Relaxed structures from a DFT study of these cases:
- bulk wurtzite AlN; stress-free
- bulk bcc Cr; stress-free
- a shorted capacitor of wurtzite AlN (0001) between Cr(110) electrodes; 8 cation planes thick, bcc Cr strained to fit the film, abrupt single-domain model

They can include metastable forms, forms that only their symmetry keeps from distorting, and reference structures, such as a clean host or a free molecule. Many lattices were held, and may come from another functional. Learned potentials proposed many of the starting structures, and made any amorphous part.

A periodic stack of film and electrode (48 Al, 45 Cr and 48 N atoms), relaxed in r2SCAN+rVV10 with its third lattice vector free:
141
Lattice="-6.2013 0 0 1.5503 -8.0558 0 1.9549 2.7857 30.3485" pbc="T T T"
Al -3.071 -5.343 0.038
Al 0.006 -5.301 0.006
Al -1.597 -2.656 0.021
Al -0.031 -0.007 0.024
N -3.113 -5.318 1.907
N 0.003 -5.314 1.882
N -4.688 -2.652 1.872
N -1.559 -2.653 1.903
N -0.009 0.03 1.902
N -3.11 0.078 1.859
Al -3.124 -1.731 2.434
Al -3.109 -7.118 2.487
Al -0.011 -7.114 2.479
Al -4.659 -4.42 2.503
Al -1.556 -4.431 2.502
Al -0.017 -1.756 2.501
N -3.117 -1.741 4.345
N -3.113 -7.115 4.375
N -0.01 -7.111 4.37
N -4.661 -4.428 4.384
N -1.559 -4.433 4.383
N -0.013 -1.746 4.383
Al -3.111 -5.327 4.977
Al -0.009 -5.325 4.982
Al -4.659 -2.634 4.972
Al -1.57 -2.636 4.966
Al -3.111 0.044 4.964
Al -0.012 0.047 4.971
N -3.112 -5.325 6.864
N -0.011 -5.325 6.867
N -4.661 -2.637 6.861
N -1.566 -2.638 6.857
N -3.111 0.045 6.856
N -0.011 0.047 6.86
Al -3.111 -7.116 7.46
Al -0.011 -7.116 7.461
Al -4.661 -4.428 7.461
Al -1.562 -4.428 7.46
Al -3.113 -1.743 7.462
Al -0.013 -1.744 7.457
N -3.111 -7.113 9.349
N -1.563 -4.426 9.35
N -0.012 -1.742 9.347
N -0.011 -7.113 9.35
N 1.538 -4.427 9.35
N -3.112 -1.741 9.351
Al -3.113 -5.322 9.949
Al -0.012 -5.322 9.949
Al -4.663 -2.636 9.949
Al -1.561 -2.636 9.95
Al -0.01 0.048 9.949
Al -3.111 0.049 9.951
N -3.115 -5.321 11.837
N -0.013 -5.32 11.836
N -4.665 -2.634 11.836
N -1.563 -2.634 11.837
N -3.112 0.051 11.838
N -0.011 0.051 11.837
Al -1.564 -4.425 12.433
Al 1.537 -4.424 12.433
Al -3.115 -1.74 12.433
Al -0.013 -1.738 12.438
Al -4.662 0.945 12.437
Al -1.561 0.946 12.436
N -1.566 -4.426 14.319
N 1.536 -4.423 14.321
N -3.118 -1.743 14.319
N -0.016 -1.737 14.328
N -4.659 0.943 14.326
N -1.56 0.945 14.325
Al -3.116 -5.32 14.919
Al -0.015 -5.319 14.921
Al -1.569 -2.637 14.917
Al 1.533 -2.634 14.92
Al -3.107 0.044 14.924
Al -0.009 0.055 14.93
N -3.125 -5.321 16.812
N -0.019 -5.32 16.806
N -1.568 -2.64 16.805
N 1.531 -2.634 16.815
N -3.098 0.032 16.813
N -0.005 0.058 16.824
Al -1.574 -4.435 17.441
Al -3.112 -1.766 17.449
Al -0.012 -1.734 17.442
Al -4.639 0.941 17.439
Al 1.518 -4.413 17.456
Al -1.564 0.944 17.478
Cr 1.323 -2.476 19.803
Cr -2.132 -6.058 19.897
Cr -0.394 -4.299 19.922
Cr -2.668 -3.385 19.931
Cr -3.163 -0.591 19.865
Cr 0.701 0.203 19.885
Cr 1.829 -5.189 20.01
Cr -0.952 -1.593 19.972
Cr -1.453 1.137 20.096
Cr -0.166 -5.589 21.942
Cr -2.383 -4.7 21.895
Cr 1.564 -3.818 21.879
Cr -0.666 -2.916 21.861
Cr -2.955 -2.027 21.858
Cr 1.042 -1.144 21.85
Cr -1.217 -0.243 21.922
Cr -3.47 0.659 21.89
Cr 0.548 1.543 21.933
Cr 1.824 -5.141 23.892
Cr -0.413 -4.258 23.91
Cr -2.668 -3.374 23.878
Cr 1.291 -2.464 23.895
Cr -0.953 -1.584 23.892
Cr -3.192 -0.698 23.897
Cr 0.785 0.219 23.893
Cr -1.454 1.103 23.899
Cr -3.694 2.002 23.914
Cr -0.162 -5.597 25.876
Cr -2.42 -4.698 25.909
Cr 1.565 -3.827 25.92
Cr -0.751 -2.917 25.907
Cr -2.93 -2.034 25.941
Cr 1.027 -1.152 25.884
Cr -1.189 -0.232 25.899
Cr -3.386 0.673 25.888
Cr 0.533 1.539 25.893
Cr 1.75 -5.06 27.828
Cr -0.533 -4.28 27.815
Cr 1.114 -2.405 27.787
Cr -3.133 -0.805 27.794
Cr 0.882 0.301 27.758
Cr -3.663 1.907 27.818
Cr -0.923 -1.545 27.887
Cr -1.353 1.125 27.954
Cr -2.76 -3.444 28.235
N -2.634 -1.671 29.655
N 0.399 -1.668 29.724
N 1.884 1.01 29.686
N -1.229 -4.31 29.766
N 2.013 -4.297 29.751
N -1.186 1.047 29.919
Al 0.388 -5.191 30.279
Al -2.736 0.14 30.313
